Relaxed structures: Fm-3m Ca(100) on Pm-3m NbRh3(100)

1 cell of Ca(100) on 1 of NbRh3(100), with [01-1] along [010]; the film is strained by −1.7% and −1.7% in the plane and +2.1% along its normal. The learned potential PET-MAD placed the film on the substrate, for up to three pairs of terminations. DFT then relaxed up to 6 Å on each side of the interface, with the rest of the substrate held and the rest of the film rigid, and the same atoms of each slab alone.

The interface (Ca5Nb3Rh9), relaxed in r2SCAN+rVV10:
17
Lattice="3.8597 0 0 0 3.8597 0 0 0 38.4" pbc="T T F"
Rh 1.93 1.93 7.688
Nb 0.002 3.859 7.734
Rh 1.928 0 9.547
Rh 3.859 1.928 9.546
Nb 3.859 0.001 11.534
Rh 1.93 1.93 11.496
Rh 1.93 0 13.403
Rh 0 1.93 13.403
Rh 1.93 1.93 15.337
Nb 0 0 15.422
Rh 1.929 0 17.191
Rh 3.859 1.93 17.192
Ca 3.857 0.001 19.313
Ca 1.926 1.931 22.309
Ca 3.856 0.002 25.156
Ca 1.924 1.928 27.985
Ca 3.855 3.856 30.754

The strained slab of Fm-3m Ca(100) alone (Ca5), relaxed in r2SCAN+rVV10:
5
Lattice="3.8597 0 0 0 3.8597 0 0 0 25.6" pbc="T T F"
Ca 3.854 3.855 7.217
Ca 1.925 1.928 9.967
Ca 3.856 0.003 12.785
Ca 1.924 1.929 15.614
Ca 3.854 3.857 18.383

The interface (Ca5Nb3Rh9), relaxed in r2SCAN+rVV10:
17
Lattice="3.8597 0 0 0 3.8597 0 0 0 38.4" pbc="T T F"
Rh 0.002 1.93 7.484
Rh 1.933 3.857 7.484
Nb 0 3.859 9.241
Rh 1.93 1.929 9.282
Rh 0.001 1.929 11.217
Rh 1.929 3.859 11.218
Rh 1.93 1.929 13.126
Nb 0 3.859 13.106
Rh 0 1.929 15.086
Rh 1.93 3.859 15.086
Nb 3.857 0 16.939
Rh 1.93 1.929 16.929
Ca 1.915 1.931 19.572
Ca 3.843 0.004 22.542
Ca 1.913 1.936 25.405
Ca 3.841 0.003 28.235
Ca 1.911 1.93 31.004
